Relaxed structures: R-3c Ga2O3(0001) on P4bm Ba2TiSi2O8(100)

2 cells of Ga2O3(0001) on 1 of Ba2TiSi2O8(100), with [1-210] along [001]; the film is strained by +3.4% and −1.2% in the plane and −0.6% along its normal. The learned potential PET-MAD placed the film on the substrate, for up to three pairs of terminations. DFT then relaxed up to 6 Å on each side of the interface, with the rest of the substrate held and the rest of the film rigid, and the same atoms of each slab alone.

The interface (10 Ba, 32 Ga, 88 O, 10 Si and 5 Ti atoms), relaxed in r2SCAN+rVV10:
145
Lattice="5.1564 0 0 0 8.5344 0 0 0 53.76" pbc="T T F"
O 2.986 4.751 7.156
Ba 5.014 3.492 7.895
Si 2.449 5.61 8.382
O 0.863 5.601 8.581
O 3.02 7.144 8.663
Ti 2.59 0.077 9.738
O 3.157 1.969 9.736
O 3.089 4.696 9.726
O 0.936 0.11 10.02
O 0.938 3.299 10.5
Si 2.534 3.327 10.499
Ba 0.015 5.88 10.987
O 3.285 7.959 11.354
O 3.176 3.444 12.002
Ba 0.011 1.587 12.303
Si 2.621 7.442 12.761
O 1.043 7.458 12.814
O 3.326 6.033 13.147
O 3.251 0 13.806
O 1.063 4.267 13.806
Ti 2.764 4.267 13.806
O 3.326 2.501 14.465
O 1.052 1.073 14.879
Si 2.644 1.093 14.899
Ba 5.144 7.056 15.284
O 3.326 4.926 15.572
O 3.326 0.659 16.307
Ba 5.144 2.789 16.595
O 1.052 5.341 17
Si 2.644 5.36 16.98
O 3.326 6.768 17.414
O 1.063 0 18.073
Ti 2.764 0 18.073
O 3.251 4.267 18.073
O 3.326 1.766 18.732
O 1.052 3.194 19.146
Si 2.644 3.174 19.166
Ba 5.144 5.745 19.551
O 3.326 7.875 19.839
O 3.326 3.608 20.574
Ba 5.144 1.478 20.862
Si 2.644 7.441 21.247
O 1.052 7.461 21.267
O 3.326 6.033 21.681
O 3.251 0 22.34
O 1.063 4.267 22.34
Ti 2.764 4.267 22.34
O 3.326 2.501 22.999
O 1.044 1.076 23.348
Si 2.624 1.089 23.394
Ba 0.012 6.972 23.829
O 3.186 5.109 24.125
O 3.287 0.554 24.8
Ba 0.013 2.727 25.116
Si 2.524 5.201 25.616
O 0.929 5.27 25.631
O 0.962 8.376 26.14
O 2.984 3.735 26.269
O 3.17 6.512 26.428
Ti 2.613 8.41 26.418
O 2.996 1.376 27.475
O 0.792 2.943 27.568
Si 2.377 2.884 27.604
Ba 0.06 5.237 28.41
O 2.957 3.88 28.749
Ga 2.748 3.858 30.57
O 4.426 6.666 30.849
O 1.729 5.364 30.895
O 1.952 8.232 30.909
O 4.314 1.153 30.965
O 1.833 2.38 31.035
O 4.535 4.024 30.982
Ga 0.168 8.226 31.002
Ga 0.136 2.519 31.836
Ga 2.711 6.725 31.762
Ga 2.71 1.097 32.171
Ga 0.123 5.345 32.198
O 3.467 5.481 33.145
O 1.048 6.791 33.089
O 3.488 8.083 33.136
O 0.901 1.16 33.154
O 3.689 2.499 33.184
O 0.89 3.837 33.21
Ga 2.68 3.914 33.982
Ga 0.106 8.186 34.028
Ga 0.115 2.541 34.586
Ga 2.722 6.796 34.559
O 4.498 0.975 35.406
O 1.903 2.645 35.39
O 4.249 3.946 35.399
O 1.913 5.255 35.386
O 4.492 6.917 35.383
O 1.693 8.193 35.377
Ga 2.701 1.09 36.194
Ga 0.123 5.357 36.194
Ga 2.68 3.965 36.792
Ga 0.102 8.232 36.792
O 1.122 1.106 37.604
O 3.467 2.403 37.61
O 0.888 4.076 37.598
O 3.7 5.373 37.604
O 0.889 6.67 37.61
O 3.466 8.343 37.598
Ga 0.102 2.513 38.416
Ga 2.68 6.78 38.416
Ga 2.701 1.121 39.015
Ga 0.123 5.388 39.015
O 4.494 1.23 39.821
O 1.681 2.528 39.827
O 4.493 3.825 39.833
O 1.916 5.497 39.821
O 4.259 6.795 39.827
O 1.915 8.093 39.833
Ga 2.701 3.935 40.639
Ga 0.123 8.202 40.639
Ga 0.102 2.543 41.238
Ga 2.68 6.81 41.238
O 3.466 2.654 42.044
O 1.122 3.95 42.049
O 0.888 6.921 42.044
O 3.7 8.218 42.049
O 0.889 0.98 42.055
O 3.467 5.248 42.055
Ga 2.678 1.094 42.869
Ga 0.1 5.361 42.869
Ga 2.7 3.978 43.437
Ga 0.121 8.245 43.437
O 4.295 1.119 44.301
O 1.904 2.437 44.288
O 4.485 4.063 44.273
O 1.716 5.387 44.301
O 4.482 6.704 44.288
O 1.907 8.33 44.273
Ga 0.094 2.536 45.279
Ga 2.672 6.803 45.279
Ga 2.661 1.133 45.64
Ga 0.082 5.4 45.64
O 0.954 1.237 46.493
O 3.631 2.502 46.511
O 0.854 3.906 46.508
O 3.532 5.505 46.493
O 1.053 6.769 46.511
O 3.432 8.173 46.508
Ga 2.632 3.974 46.61
Ga 0.054 8.241 46.61

The strained slab of R-3c Ga2O3(0001) alone (32 Ga and 48 O atoms), relaxed in r2SCAN+rVV10:
80
Lattice="5.1564 0 0 0 8.5344 0 0 0 28.8" pbc="T T F"
O 4.323 1.132 6.617
O 1.843 2.396 6.628
Ga 2.745 3.927 6.559
O 4.525 3.994 6.613
O 1.745 5.399 6.617
O 4.421 6.663 6.628
Ga 0.167 8.194 6.559
O 1.946 8.261 6.612
Ga 0.139 2.502 7.477
Ga 2.717 6.769 7.478
Ga 2.704 1.097 7.838
Ga 0.126 5.364 7.838
O 0.894 1.194 8.83
O 3.656 2.518 8.814
O 0.893 3.837 8.848
O 3.472 5.461 8.829
O 1.078 6.785 8.815
O 3.472 8.105 8.848
Ga 2.678 3.924 9.692
Ga 0.1 8.191 9.692
Ga 0.121 2.542 10.246
Ga 2.7 6.809 10.246
O 4.488 0.989 11.075
O 1.901 2.656 11.066
O 4.254 3.943 11.068
O 1.91 5.256 11.075
O 4.479 6.923 11.066
O 1.676 8.21 11.068
Ga 2.694 1.098 11.876
Ga 0.116 5.365 11.876
Ga 2.673 3.973 12.474
Ga 0.095 8.24 12.474
O 1.115 1.113 13.286
O 3.46 2.41 13.292
O 0.881 4.083 13.28
O 3.693 5.38 13.286
O 0.882 6.678 13.292
O 3.459 8.351 13.28
Ga 0.095 2.52 14.098
Ga 2.673 6.788 14.098
Ga 2.695 1.128 14.696
Ga 0.116 5.395 14.696
O 4.487 1.238 15.502
O 1.674 2.535 15.509
O 4.486 3.833 15.514
O 1.909 5.505 15.502
O 4.252 6.802 15.509
O 1.908 8.1 15.514
Ga 2.694 3.942 16.321
Ga 0.116 8.21 16.321
Ga 0.095 2.55 16.919
Ga 2.673 6.818 16.919
O 0.882 0.988 17.737
O 3.459 2.661 17.725
O 1.115 3.958 17.731
O 3.46 5.255 17.737
O 0.881 6.928 17.725
O 3.693 8.225 17.731
Ga 2.671 1.102 18.551
Ga 0.093 5.369 18.551
Ga 2.693 3.985 19.119
Ga 0.114 8.252 19.119
O 4.288 1.127 19.983
O 1.897 2.445 19.97
O 4.478 4.071 19.955
O 1.71 5.394 19.983
O 4.476 6.712 19.97
O 1.9 8.338 19.955
Ga 0.087 2.544 20.96
Ga 2.665 6.811 20.96
Ga 2.654 1.141 21.321
Ga 0.076 5.408 21.321
O 0.947 1.245 22.174
O 3.624 2.509 22.192
O 0.847 3.914 22.19
O 3.525 5.512 22.174
O 1.046 6.776 22.192
O 3.425 8.181 22.19
Ga 2.625 3.981 22.292
Ga 0.047 8.249 22.292
